Relaxed point defects in Ba2Si5N8 (Pmn21)

Each is one defect in a periodic cell, named by the atoms that it adds and removes. Nearby atoms may have rearranged, and its site needn't be the most stable one. Unless it was free, the lattice is the bulk crystal's, which may come from another functional.

One interstitial O atom (Ba16N64OSi40), loosely relaxed in r2SCAN:
121
Lattice="0 6.9675 -9.3863 0 6.9675 9.3863 11.567 6.9675 0" pbc="T T T"
N 5.779 11.026 -8.509
Si 7.217 11.586 -7.645
N 10.043 13.254 -7.525
N 2.892 8.358 -6.21
N 10.124 10.727 -6.066
N 4.359 10.824 -6.035
N 7.197 10.811 -6.029
Ba 0.018 7.93 -5.884
Ba 5.786 7.991 -5.948
Si 2.89 9.907 -5.595
Si 8.652 9.858 -5.597
Si 5.772 11.144 -4.988
Si 11.52 11.066 -5.022
Ba 3.025 6.014 -4.809
Ba 8.609 13.062 -4.741
N 11.314 12.598 -4.46
N 5.764 12.699 -4.4
N 8.666 9.881 -3.811
N 2.909 9.967 -3.812
N 0.002 2.921 -3.75
N 5.78 9.925 -3.742
N 0.039 9.952 -3.728
O 1.36 7.129 -3.293
Si 4.323 9.304 -2.95
Si 10.107 9.302 -2.954
Si 11.429 13.373 -2.982
Si 5.776 6.602 -2.947
N 4.389 7.619 -2.942
N 7.144 7.633 -2.852
Si 7.227 9.312 -2.946
Si 5.783 13.561 -2.924
N 10.258 14.591 -2.878
Si 10.165 16.269 -2.925
Si 1.501 9.619 -2.837
N 7.168 14.584 -2.85
N 1.509 8.075 -2.184
N 5.759 5.584 -1.556
N 5.78 12.54 -1.535
N 11.523 12.516 -1.53
N 11.482 19.566 -1.511
N 1.466 3.103 -1.326
Ba 2.859 6.015 -1.267
N 4.326 10.059 -1.324
N 7.252 10.071 -1.326
N 10.099 10.053 -1.33
N 1.53 10.35 -1.253
N 7.254 17.046 -1.33
N 10.128 17.038 -1.309
Ba 2.896 12.944 -1.231
Ba 8.654 12.915 -1.244
Si 5.785 11 -0.893
Si 11.56 10.977 -0.883
Si 11.547 18.05 -0.839
Si 2.896 2.793 -0.292
Si 8.674 9.736 -0.293
Si 2.913 9.791 -0.256
Si 8.676 16.718 -0.291
Ba 5.782 7.809 -0.015
Ba 11.565 7.82 0.022
Ba 5.781 14.781 -0.018
Ba 11.551 14.819 0.006
N 2.929 8.246 0.347
N 8.677 8.179 0.29
N 2.9 15.175 0.31
N 8.666 15.16 0.295
N 0.001 4.042 0.893
N 2.894 4.023 0.939
N 5.788 11.003 0.894
N 8.681 10.958 0.949
N 8.666 17.949 0.938
N 11.563 18.007 0.921
N 2.911 11 0.993
Si 1.444 4.63 1.739
Si 4.341 4.629 1.742
Si 7.233 11.57 1.748
N 1.515 6.309 1.821
N 4.266 6.307 1.844
N 7.295 6.298 1.842
Si 2.892 7.337 1.78
Si 8.677 7.321 1.77
Si 1.446 11.599 1.768
Si 4.362 11.587 1.763
Si 10.125 11.573 1.75
N 7.289 13.249 1.812
N 10.036 13.25 1.848
Si 2.897 14.312 1.783
Si 8.66 14.278 1.763
Si 10.109 18.543 1.76
N 1.523 13.279 1.857
N 4.273 13.271 1.866
N 2.878 8.327 3.19
N 8.684 8.343 3.153
N 8.629 15.284 3.159
N 1.429 3.869 3.355
Ba 5.784 7.973 3.431
N 1.424 10.811 3.376
N 4.38 10.791 3.373
N 7.229 10.803 3.368
N 10.153 10.811 3.37
Ba 11.555 14.909 3.431
Si 2.892 9.866 3.81
Si 8.695 9.871 3.809
Si 0.009 4.188 4.389
Si 5.814 11.122 4.404
Ba 2.895 6.119 4.688
Ba 8.674 13.069 4.672
N 0.012 5.733 4.999
N 5.816 12.685 4.972
N 2.898 9.876 5.592
N 5.802 9.908 5.649
N 8.708 9.863 5.597
Si 1.453 9.3 6.446
Si 4.343 9.306 6.447
Si 7.255 9.297 6.447
N 4.415 7.628 6.538
Si 11.548 13.58 6.468
N 10.168 14.594 6.491
N 1.368 7.623 6.556
N 4.322 10.069 8.059
Ba 8.656 12.924 8.117
Si 5.778 11.015 8.481

One interstitial O atom (Ba16N64OSi40, charge +2), loosely relaxed in r2SCAN:
121
Lattice="0 6.9675 -9.3863 0 6.9675 9.3863 11.567 6.9675 0" pbc="T T T"
N 5.774 11.01 -8.467
Si 7.22 11.567 -7.607
N 10.031 13.261 -7.505
N 2.907 8.355 -6.212
N 4.362 10.813 -5.987
N 7.215 10.781 -5.999
N 10.163 10.838 -5.969
Ba 0.001 7.963 -5.927
Ba 5.781 7.978 -5.924
Si 8.701 9.897 -5.558
Si 2.9 9.878 -5.546
Si 5.792 11.136 -4.956
Si 0.009 4.245 -4.923
Ba 2.892 6.15 -4.667
Ba 8.678 13.094 -4.692
N 0.007 5.794 -4.357
N 5.794 12.699 -4.393
N 2.889 9.877 -3.769
N 8.671 9.878 -3.784
N 0.002 3.04 -3.654
N 0.002 9.917 -3.716
N 5.779 9.91 -3.723
Si 5.786 6.594 -2.906
N 7.169 7.616 -2.851
Si 1.451 9.322 -2.901
Si 4.333 9.309 -2.91
Si 7.227 9.296 -2.933
Si 10.111 9.33 -2.91
Si 5.788 13.561 -2.916
Si 11.565 13.589 -2.865
Si 10.12 16.286 -2.905
N 1.37 7.647 -2.75
N 4.418 7.631 -2.808
N 7.159 14.592 -2.834
N 10.188 14.61 -2.782
N 5.789 5.571 -1.518
N 5.792 12.545 -1.525
N 11.554 12.545 -1.481
N 0.013 12.576 -1.514
N 1.475 3.1 -1.291
N 1.465 10.104 -1.29
N 4.317 10.091 -1.301
N 7.231 10.05 -1.314
N 10.083 10.06 -1.295
Ba 2.884 12.919 -1.259
Ba 8.674 12.885 -1.264
N 7.254 17.032 -1.286
N 10.112 17.071 -1.295
Ba 2.895 5.933 -1.229
Si 0.007 11.043 -0.86
Si 5.783 11.011 -0.876
Si 11.562 10.985 -0.894
Si 2.902 2.753 -0.273
Si 8.643 9.686 -0.305
Si 2.9 9.79 -0.27
Si 8.69 16.733 -0.273
Ba 5.779 7.811 -0.01
Ba 11.565 7.781 0.013
Ba 0.032 7.891 -0.013
Ba 5.771 14.771 -0.012
N 8.658 8.139 0.292
N 2.894 8.227 0.302
N 2.905 15.132 0.303
N 8.725 15.151 0.283
N 11.565 10.916 0.903
N 0.007 11.026 0.927
N 5.791 11.031 0.914
N 2.888 3.956 0.985
N 8.641 10.87 0.966
N 2.898 10.993 0.987
N 8.679 17.927 0.992
N 1.597 6.226 1.735
Si 10.099 11.302 1.746
N 10.001 13.076 1.745
Si 1.432 4.513 1.772
Si 4.33 4.571 1.78
Si 8.649 7.307 1.786
Si 2.901 7.416 1.773
Si 7.231 11.534 1.783
Si 1.447 11.605 1.787
Si 4.351 11.599 1.779
Si 2.907 14.292 1.793
Si 8.657 14.376 1.763
Si 10.13 18.555 1.787
N 4.165 6.262 1.858
N 7.265 6.281 1.876
N 7.428 13.217 1.87
N 1.526 13.278 1.878
N 4.299 13.279 1.872
O 11.183 13.174 2.425
N 8.646 8.343 3.165
N 2.877 8.381 3.172
N 8.792 15.313 3.158
N 1.423 3.846 3.399
N 4.371 10.826 3.392
N 7.206 10.808 3.402
N 10.132 10.768 3.398
N 1.434 10.855 3.42
Ba 5.786 7.984 3.472
Ba 0.116 8.243 3.658
Si 2.913 9.93 3.836
Si 8.649 9.857 3.854
Si 0 4.176 4.435
Si 5.786 11.151 4.438
Ba 2.913 6.104 4.701
Ba 8.685 13.089 4.702
N 5.787 12.712 4.999
N 11.564 12.693 5.026
N 2.905 9.901 5.613
N 8.675 9.879 5.624
N 5.791 9.925 5.676
Si 0.003 6.62 6.479
N 4.412 7.626 6.534
N 1.373 7.66 6.487
Si 1.466 9.343 6.483
Si 4.341 9.309 6.467
Si 7.235 9.304 6.479
N 10.202 14.619 6.524
N 4.328 10.057 8.091
Ba 8.686 12.902 8.131
Si 5.785 11.005 8.518

One interstitial O atom (Ba16N64OSi40, charge -1, atomic moments summing to 0.7 μB), loosely relaxed in r2SCAN:
121
Lattice="0 6.9675 -9.3863 0 6.9675 9.3863 11.567 6.9675 0" pbc="T T T"
N 5.769 10.993 -8.474
Si 7.209 11.56 -7.612
N 10.01 13.254 -7.564
N 3.163 8.485 -6.499
Ba 11.421 15.034 -6.095
N 4.344 10.805 -5.975
N 7.207 10.801 -5.997
N 10.14 10.838 -5.992
Ba 5.813 7.975 -5.917
Si 8.682 9.888 -5.565
Si 2.783 9.791 -5.433
Si -0.001 4.203 -4.95
Si 5.768 11.137 -4.963
Ba 2.841 6.159 -4.689
O 1.82 8.486 -4.731
Ba 8.671 13.08 -4.678
N 0.02 5.768 -4.372
N 5.808 12.701 -4.387
N 8.684 9.875 -3.779
N 5.819 9.939 -3.699
N 11.561 9.926 -3.721
N 11.538 16.908 -3.687
N 3.001 10.143 -3.642
Si 1.506 9.202 -3.071
Si 5.758 6.619 -2.909
N 4.396 7.676 -2.86
Si 7.244 9.311 -2.915
Si 10.117 9.297 -2.922
Si 4.357 9.378 -2.886
Si 5.783 13.556 -2.91
Si 11.557 13.567 -2.863
N 10.163 14.583 -2.853
Si 10.119 16.268 -2.914
N 7.153 7.627 -2.834
N 7.146 14.597 -2.811
N 1.319 7.602 -2.472
N 5.759 5.581 -1.525
N 5.782 12.531 -1.518
N 11.483 12.5 -1.506
N 11.553 19.493 -1.547
N 1.453 3.092 -1.308
N 10.098 10.024 -1.29
N 1.48 10.072 -1.314
N 7.261 10.071 -1.297
Ba 2.898 12.806 -1.344
N 7.241 17.047 -1.302
N 10.094 17.029 -1.292
Ba 2.879 5.937 -1.208
N 4.357 10.051 -1.238
Ba 8.684 12.908 -1.236
Si 0.026 10.98 -0.9
Si 5.799 10.999 -0.851
Si 11.546 10.977 -0.858
Si 2.883 2.764 -0.287
Si 2.873 9.734 -0.275
Si 8.668 9.732 -0.262
Si 8.672 16.705 -0.268
Ba 0.001 0.8 -0.049
Ba 0.035 7.838 0.001
Ba 5.756 7.801 0.011
Ba 5.794 14.774 -0.007
N 2.879 15.105 0.213
N 2.912 8.181 0.328
N 8.649 8.172 0.31
N 8.653 15.146 0.309
N 0.001 11.038 0.907
N 5.804 10.991 0.929
N 11.558 10.978 0.928
N 2.881 3.967 0.973
N 2.884 10.961 0.981
N 8.672 10.958 0.98
N 8.665 17.921 0.979
Si 2.931 14.232 1.669
Si 1.439 4.591 1.785
Si 4.325 4.578 1.801
Si 2.889 7.31 1.79
Si 8.628 7.306 1.777
Si 1.443 11.586 1.777
Si 4.347 11.555 1.759
Si 7.229 11.58 1.784
Si 10.12 11.572 1.778
N 4.301 13.233 1.783
Si 8.687 14.287 1.784
Si 10.117 18.546 1.763
N 1.516 6.276 1.86
N 4.254 6.269 1.875
N 7.268 6.273 1.859
N 1.534 13.279 1.892
N 7.311 13.259 1.874
N 10.052 13.251 1.859
N 2.879 8.348 3.173
N 8.603 8.343 3.166
N 8.7 15.317 3.17
N 1.396 3.844 3.393
Ba 0.007 7.979 3.432
N 1.419 10.83 3.396
N 4.348 10.821 3.39
N 7.194 10.828 3.403
N 10.107 10.808 3.395
Ba 5.753 7.965 3.457
Si 2.882 9.885 3.819
Si 8.639 9.88 3.831
Si 5.766 11.15 4.432
Si 11.543 11.126 4.436
Ba 2.886 6.063 4.655
Ba 8.677 13.073 4.695
N 5.763 12.708 5.009
N 11.543 12.703 4.974
N 2.885 9.881 5.606
N 8.661 9.873 5.612
N 5.774 9.919 5.667
N 1.363 7.619 6.53
N 4.403 7.612 6.524
Si 1.443 9.3 6.456
Si 4.325 9.293 6.458
Si 7.224 9.308 6.471
Si 11.559 13.551 6.454
N 10.186 14.583 6.541
N 4.314 10.058 8.076
Ba 8.664 12.891 8.139
Si 5.768 11.008 8.514

One interstitial O atom (Ba16N64OSi40, charge +1, atomic moments summing to 0.7 μB), loosely relaxed in r2SCAN:
121
Lattice="0 6.9675 -9.3863 0 6.9675 9.3863 11.567 6.9675 0" pbc="T T T"
N 5.781 11.02 -8.505
Si 7.218 11.585 -7.642
N 10.043 13.254 -7.526
N 2.894 8.357 -6.203
N 10.124 10.733 -6.061
Ba 5.796 7.997 -5.953
N 4.361 10.832 -6.035
N 7.201 10.817 -6.023
Ba 0.011 7.944 -5.914
Si 2.897 9.911 -5.608
Si 8.654 9.86 -5.593
Si 11.521 11.063 -5.023
Si 5.774 11.151 -4.988
Ba 3.027 6.004 -4.82
Ba 8.607 13.057 -4.74
N 11.323 12.607 -4.469
N 5.767 12.706 -4.402
N 8.665 9.877 -3.806
N 2.927 9.986 -3.812
N 0.002 2.928 -3.743
N 5.78 9.931 -3.74
N 0.042 9.958 -3.726
O 1.344 7.163 -3.338
Si 11.415 13.34 -2.984
Si 5.751 6.598 -2.934
N 4.353 7.637 -2.891
N 7.113 7.637 -2.855
Si 4.34 9.329 -2.938
Si 7.226 9.317 -2.942
Si 10.106 9.302 -2.95
Si 1.515 9.708 -2.874
Si 5.789 13.565 -2.924
N 7.18 14.581 -2.85
Si 10.163 16.289 -2.912
N 10.323 14.615 -2.807
N 1.543 8.062 -2.284
N 5.743 5.578 -1.551
N -0.001 5.539 -1.538
N 5.79 12.547 -1.533
N 11.493 19.561 -1.516
N 1.471 3.094 -1.322
N 4.322 10.08 -1.319
N 7.251 10.074 -1.323
N 10.099 10.058 -1.327
N 1.516 10.32 -1.264
N 7.255 17.043 -1.328
N 10.124 17.047 -1.302
Ba 2.885 5.92 -1.229
Ba 8.651 12.901 -1.24
Ba 2.898 12.951 -1.24
Si 5.789 11.011 -0.886
Si 11.565 10.965 -0.881
Si 11.54 18.052 -0.834
Si 2.898 2.774 -0.285
Si 8.673 9.735 -0.289
Si 2.914 9.795 -0.251
Si 8.673 16.717 -0.284
Ba 5.78 7.813 -0.016
Ba 11.563 7.807 0.012
Ba 5.783 14.785 -0.005
Ba 11.541 14.782 0.007
N 2.887 8.231 0.302
N 8.674 8.177 0.289
N 2.904 15.159 0.313
N 8.676 15.158 0.295
N 0 4.035 0.892
N 2.893 4.008 0.946
N 5.788 11.006 0.898
N 8.666 17.947 0.943
N 11.564 18.002 0.922
N 2.908 10.996 0.993
N 8.679 10.957 0.954
Si 1.442 4.622 1.739
Si 4.343 4.628 1.739
Si 10.125 11.573 1.749
N 1.508 6.302 1.804
N 4.258 6.307 1.812
N 7.293 6.298 1.847
Si 2.882 7.333 1.756
Si 8.675 7.32 1.769
Si 1.444 11.598 1.77
Si 4.362 11.585 1.766
Si 7.233 11.571 1.755
N 7.294 13.25 1.819
N 10.042 13.253 1.84
Si 2.898 14.307 1.789
Si 8.663 14.281 1.766
Si 10.108 18.544 1.761
N 1.523 13.276 1.866
N 4.271 13.267 1.882
N 2.875 8.333 3.157
N 8.681 8.344 3.154
N 8.637 15.286 3.161
N 1.43 3.87 3.358
Ba 5.774 7.987 3.419
N 1.423 10.813 3.379
N 4.376 10.79 3.375
N 7.228 10.811 3.379
N 10.151 10.81 3.369
Ba 11.556 14.91 3.444
Si 2.891 9.862 3.803
Si 8.692 9.872 3.809
Si 0.004 4.197 4.378
Si 5.808 11.124 4.41
Ba 2.9 6.133 4.683
Ba 8.663 13.073 4.683
N 0.007 5.733 4.999
N 5.781 12.691 4.981
N 8.716 9.85 5.598
N 2.898 9.869 5.586
N 5.804 9.91 5.654
Si 1.453 9.296 6.445
Si 4.344 9.307 6.448
N 1.369 7.62 6.546
N 4.421 7.63 6.541
Si 7.255 9.295 6.45
Si 11.547 13.581 6.467
N 10.165 14.594 6.499
N 4.317 10.071 8.062
Ba 8.65 12.922 8.116
Si 5.781 11.006 8.486

One interstitial Fe atom (Ba16FeN64Si40, charge +2, atomic moments summing to 3.7 μB), loosely relaxed in r2SCAN:
121
Lattice="0 6.9675 -9.3863 0 6.9675 9.3863 11.567 6.9675 0" pbc="T T T"
N 5.769 11.009 -8.456
Si 7.21 11.575 -7.599
N 10.044 13.307 -7.565
N 2.925 8.332 -6.203
N 4.344 10.817 -5.977
N 7.19 10.803 -5.984
N 10.113 10.915 -5.964
Ba 11.561 14.934 -5.985
Ba 5.784 7.982 -5.926
Si 2.913 9.852 -5.532
Si 8.653 9.908 -5.541
Si 5.77 11.14 -4.941
Si 11.561 11.229 -4.911
Ba 2.915 6.141 -4.673
Ba 8.64 13.109 -4.673
N 5.78 12.702 -4.373
N 11.562 12.777 -4.393
N 2.886 9.856 -3.754
N 8.659 9.875 -3.774
N 11.561 9.907 -3.77
N 5.764 9.913 -3.703
N 11.561 16.837 -3.676
Si 10.106 9.279 -2.952
Si 5.783 6.588 -2.891
Si 1.459 9.282 -2.886
Si 4.328 9.291 -2.89
Si 7.218 9.303 -2.914
Si 5.772 13.556 -2.891
Si 11.561 13.564 -2.902
Si 10.096 16.25 -2.887
N 1.373 7.608 -2.77
N 4.407 7.613 -2.798
N 7.154 7.622 -2.831
N 7.148 14.58 -2.798
N 10.182 14.576 -2.77
N 11.561 19.473 -1.582
N 5.799 5.559 -1.509
N 5.755 12.526 -1.509
N 11.561 12.491 -1.55
N 1.466 3.072 -1.327
Ba 2.917 5.903 -1.255
N 4.302 10.041 -1.264
N 10.09 10.039 -1.327
N 1.454 10.056 -1.277
N 7.231 10.068 -1.303
Ba 8.638 12.871 -1.254
N 7.254 17.009 -1.264
N 10.102 17.023 -1.277
Ba 2.886 12.898 -1.228
Si 5.766 10.993 -0.854
Si 11.561 10.956 -0.909
Si 11.561 17.966 -0.872
Si 2.901 2.753 -0.294
Si 8.655 9.721 -0.293
Si 2.868 9.73 -0.239
Ba 11.562 14.716 -0.161
Si 8.687 16.698 -0.239
Ba 5.773 7.791 0.011
Ba 11.561 7.788 -0.042
Ba 5.783 14.759 0.011
N 2.792 8.162 0.34
N 8.635 8.177 0.304
N 2.92 15.144 0.304
N 8.763 15.129 0.341
N 11.561 10.933 0.89
N 5.787 11.009 0.93
N 11.561 17.999 0.941
N 2.895 3.977 0.962
N 8.661 10.944 0.962
N 2.884 10.96 1.001
N 8.671 17.927 1.001
Si 1.446 4.474 1.759
Si 4.332 4.602 1.79
Si 2.866 7.325 1.816
Si 8.643 7.331 1.783
Si 10.11 11.441 1.76
Si 1.456 11.644 1.773
Si 4.346 11.575 1.788
Si 7.224 11.57 1.79
N 1.512 13.307 1.822
Si 2.913 14.299 1.783
Si 8.69 14.293 1.816
Si 10.099 18.611 1.773
N 1.488 6.21 1.921
N 4.213 6.285 1.886
N 7.285 6.284 1.878
N 10.068 13.178 1.921
N 4.271 13.252 1.878
N 7.343 13.253 1.887
Ba 11.562 15.76 2.839
Fe 11.562 13.13 3.116
N 8.631 8.332 3.183
N 2.795 8.37 3.18
N 8.762 15.338 3.18
N 1.416 3.761 3.395
N 10.139 10.729 3.396
N 4.366 10.803 3.402
N 7.211 10.817 3.409
N 1.443 10.914 3.422
Ba 5.773 7.982 3.46
Si 2.903 9.908 3.845
Si 8.642 9.852 3.854
Si 11.561 11.003 4.444
Si 5.786 11.14 4.445
Ba 2.925 6.14 4.733
Ba 8.631 13.108 4.733
N 11.562 12.637 4.958
N 5.776 12.702 5.013
N 2.896 9.875 5.612
N 8.669 9.856 5.632
N 5.791 9.913 5.683
Si 1.449 9.279 6.434
Si 11.561 13.574 6.45
N 1.373 7.602 6.545
Si 4.338 9.303 6.472
Si 7.227 9.291 6.496
N 10.182 14.569 6.544
N 4.401 7.622 6.554
N 4.324 10.067 8.083
Ba 8.67 12.899 8.158
Si 5.789 10.993 8.532

One interstitial Fe atom (Ba16FeN64Si40, charge +4), loosely relaxed in r2SCAN:
121
Lattice="0 6.9675 -9.3863 0 6.9675 9.3863 11.567 6.9675 0" pbc="T T T"
N 5.783 11.032 -8.485
Si 7.225 11.595 -7.619
N 10.046 13.284 -7.494
N 2.914 8.349 -6.214
N 4.374 10.818 -6
N 7.223 10.799 -6.016
N 10.165 10.853 -5.989
Ba 0.003 7.927 -5.893
Ba 5.804 7.991 -5.942
Si 8.7 9.903 -5.585
Si 2.937 9.862 -5.543
Si 5.805 11.145 -4.967
Si 0.003 4.209 -4.926
Ba 2.911 6.124 -4.687
Ba 8.662 13.091 -4.688
N 5.806 12.709 -4.405
N 0.003 5.71 -4.18
N 2.9 9.883 -3.777
N 8.673 9.883 -3.808
N 0.003 2.962 -3.719
N 0.003 9.92 -3.734
N 5.784 9.923 -3.732
Si 10.105 9.298 -2.969
Si 5.783 6.603 -2.927
N 7.162 7.627 -2.864
Si 4.346 9.31 -2.923
Si 7.231 9.307 -2.948
Si 1.463 9.355 -2.919
Si 5.79 13.57 -2.927
Si 10.11 16.322 -2.919
Si 0.003 6.69 -2.799
N 4.413 7.633 -2.834
N 7.16 14.601 -2.834
N 1.378 7.677 -2.699
N 10.195 14.645 -2.699
N 0.003 12.639 -1.567
N 5.78 5.582 -1.537
N 5.792 12.55 -1.536
N 1.477 3.087 -1.334
Ba 2.973 5.94 -1.261
N 4.327 10.084 -1.31
N 7.246 10.064 -1.324
N 10.096 10.054 -1.334
N 1.47 10.181 -1.325
Ba 2.914 12.931 -1.271
Ba 8.6 12.908 -1.262
N 7.247 17.052 -1.31
N 10.103 17.149 -1.325
N 0.003 5.618 -1.248
Si 0.003 3.904 -0.934
Si 5.788 11.017 -0.886
Si 0.003 11.146 -0.907
Si 2.925 2.733 -0.307
Si 8.648 9.701 -0.306
Si 2.914 9.809 -0.29
Si 8.659 16.776 -0.29
Ba 0.003 8.339 -0.084
Ba 0.003 0.78 0.028
Ba 5.801 7.817 -0.016
Ba 5.773 14.785 -0.016
N 2.825 8.227 0.257
N 8.684 8.159 0.29
N 2.89 15.126 0.29
N 8.748 15.195 0.256
Fe 0.004 5.997 0.591
N 0.003 4.068 0.905
N 5.791 11.032 0.901
N 0.003 11.077 0.88
N 2.922 3.927 0.962
N 8.651 10.894 0.962
N 2.894 10.993 0.974
N 8.679 17.961 0.974
N 1.459 6.184 1.618
N 10.115 13.151 1.617
Si 2.874 7.405 1.72
Si 8.7 14.373 1.72
Si 1.532 4.428 1.801
Si 4.353 4.581 1.77
N 4.119 6.26 1.845
Si 8.66 7.325 1.788
Si 10.041 11.396 1.801
Si 7.22 11.549 1.77
Si 1.449 11.613 1.775
Si 4.349 11.595 1.768
N 7.455 13.227 1.845
Si 2.913 14.292 1.787
Si 10.125 18.581 1.775
N 7.273 6.308 1.867
N 1.528 13.284 1.892
N 4.301 13.275 1.866
N 2.784 8.35 3.126
N 8.789 15.317 3.126
N 8.66 8.349 3.173
N 1.442 3.827 3.397
Ba 5.77 7.991 3.444
N 4.35 10.799 3.371
N 7.2 10.818 3.386
N 10.131 10.795 3.397
N 1.408 10.853 3.398
Ba 0.003 8.055 3.523
Si 2.873 9.903 3.801
Si 8.636 9.862 3.843
Si 0.003 4.177 4.427
Si 5.768 11.145 4.419
Ba 2.954 6.124 4.703
Ba 8.619 13.092 4.703
N 0.004 5.747 4.939
N 5.767 12.709 4.981
N 2.9 9.883 5.579
N 8.673 9.883 5.609
N 5.789 9.922 5.655
Si 0.003 6.635 6.409
Si 1.468 9.298 6.417
Si 4.342 9.307 6.438
N 1.389 7.631 6.455
N 4.411 7.627 6.522
Si 7.227 9.31 6.463
N 10.184 14.598 6.455
N 4.327 10.063 8.062
Ba 8.659 12.931 8.115
Si 5.786 11.017 8.5

One interstitial Fe atom (Ba16FeN64Si40, atomic moments summing to 2 μB), loosely relaxed in r2SCAN:
121
Lattice="0 6.9675 -9.3863 0 6.9675 9.3863 11.567 6.9675 0" pbc="T T T"
N 5.799 11.018 -8.475
Si 7.249 11.588 -7.618
N 10.018 13.234 -7.566
Fe 0 6.151 -6.357
N 2.875 8.396 -6.243
Ba 0 8.512 -6.132
N 10.102 10.715 -5.992
N 4.369 10.844 -6.001
N 7.207 10.833 -5.995
Ba 5.764 7.982 -5.945
Si 2.914 9.927 -5.572
Si 8.634 9.856 -5.551
Si 0 4.144 -5.038
Si 5.792 11.167 -4.962
Ba 2.868 6.149 -4.706
Ba 8.7 13.116 -4.705
N 0.001 5.707 -4.399
N 5.779 12.725 -4.385
N 2.901 9.906 -3.796
N 8.663 9.873 -3.771
N 0 2.952 -3.733
N 5.788 9.937 -3.723
N 0 9.981 -3.732
Si 0.001 6.636 -2.945
Si 5.773 6.612 -2.907
N 4.401 7.647 -2.852
N 1.374 7.654 -2.863
Si 1.458 9.332 -2.947
Si 4.336 9.328 -2.929
Si 7.228 9.318 -2.909
Si 10.118 9.33 -2.921
Si 5.794 13.58 -2.907
N 7.167 14.614 -2.851
N 10.195 14.622 -2.864
Si 10.11 16.299 -2.947
N 7.145 7.641 -2.811
N 0 5.594 -1.561
N 5.767 5.59 -1.521
N 0 12.538 -1.54
N 5.8 12.557 -1.521
N 1.465 3.138 -1.304
Ba 2.891 5.968 -1.267
N 1.48 10.079 -1.335
N 4.321 10.09 -1.312
N 7.249 10.088 -1.295
N 10.103 10.104 -1.304
Ba 8.678 12.935 -1.268
N 10.089 17.046 -1.335
N 7.246 17.058 -1.312
Ba 2.889 12.915 -1.229
Si 0 4.07 -0.884
Si 0.001 10.992 -0.91
Si 5.784 11.023 -0.871
Si 2.887 2.798 -0.273
Si 2.894 9.757 -0.277
Si 8.68 9.766 -0.273
Si 8.674 16.725 -0.277
Ba 0.001 0.833 -0.066
Ba 0.001 7.827 -0.034
Ba 5.786 7.821 -0.009
Ba 5.78 14.789 -0.008
N 2.903 8.197 0.296
N 8.697 8.203 0.298
N 2.869 15.171 0.298
N 8.664 15.165 0.296
N 0.001 4.068 0.92
N 0.001 10.909 0.851
N 5.769 11.018 0.911
N 2.894 4.018 0.976
N 2.875 10.967 0.972
N 8.674 10.985 0.976
N 8.692 17.935 0.973
Si 4.359 4.627 1.762
Si 1.452 4.663 1.764
N 1.522 6.335 1.825
N 4.281 6.302 1.829
N 7.312 6.308 1.85
Si 2.915 7.338 1.772
Si 8.669 7.353 1.772
Si 1.377 11.521 1.798
Si 4.318 11.588 1.768
Si 7.209 11.594 1.762
Si 10.116 11.631 1.764
N 1.55 13.234 1.821
N 4.256 13.276 1.849
N 7.288 13.269 1.83
N 10.046 13.302 1.825
Si 2.899 14.32 1.772
Si 8.653 14.305 1.771
Si 10.191 18.489 1.797
N 8.693 8.396 3.143
N 2.961 8.324 3.18
N 8.607 15.291 3.18
N 1.442 3.938 3.407
Ba 0.002 8.009 3.394
Ba 5.8 7.981 3.443
N 1.465 10.715 3.394
N 4.36 10.833 3.392
N 7.198 10.843 3.385
N 10.126 10.905 3.406
Si 2.933 9.856 3.835
Si 8.654 9.927 3.814
Si 0 4.285 4.448
Si 5.776 11.167 4.424
Ba 2.905 6.158 4.717
Ba 8.664 13.122 4.72
N 0.001 5.833 4.995
N 5.789 12.725 5.001
N 2.904 9.873 5.615
N 8.667 9.906 5.59
N 5.78 9.936 5.663
Si 0 6.639 6.493
Si 1.449 9.33 6.465
Si 4.339 9.318 6.477
Si 7.232 9.328 6.458
N 4.423 7.641 6.576
N 1.38 7.652 6.599
N 10.188 14.619 6.598
N 4.318 10.087 8.091
Ba 8.679 12.914 8.156
Si 5.784 11.023 8.515
